Relaxed structures: Cu3Sn with Zn on 6 of 30 Cu sites and Bi on 4 of 10 Sn sites

The cell and atoms relaxed within their starting symmetry. The learned potential PET-MAD chose the sites of any additives.

The crystal (Bi4Cu24Sn6Zn6), relaxed in r2SCAN:
{"group": "P2_1/m", "cell": {"a": 5.49, "b": 4.208, "c": 27.297, "beta": 95.76}, "sites": [["Bi", "2e", 0.0748, 0.75, 0.1476], ["Bi", "2e", 0.4693, 0.75, 0.9165], ["Cu", "2e", 0.0058, 0.25, 0.0432], ["Cu", "2e", 0.0169, 0.25, 0.5605], ["Cu", "2e", 0.0551, 0.75, 0.6176], ["Cu", "2e", 0.1015, 0.25, 0.7443], ["Cu", "2e", 0.1368, 0.75, 0.7991], ["Cu", "2e", 0.1424, 0.25, 0.2835], ["Cu", "2e", 0.2333, 0.25, 0.4649], ["Cu", "2e", 0.2627, 0.75, 0.0347], ["Cu", "2e", 0.3398, 0.25, 0.2002], ["Cu", "2e", 0.3545, 0.75, 0.2548], ["Cu", "2e", 0.4392, 0.25, 0.3821], ["Cu", "2e", 0.4577, 0.75, 0.4395], ["Sn", "2e", 0.1745, 0.75, 0.3471], ["Sn", "2e", 0.2643, 0.75, 0.5296], ["Sn", "2e", 0.3571, 0.75, 0.713], ["Zn", "2e", 0.2498, 0.25, 0.9735], ["Zn", "2e", 0.3174, 0.25, 0.6371], ["Zn", "2e", 0.4074, 0.25, 0.818]]}
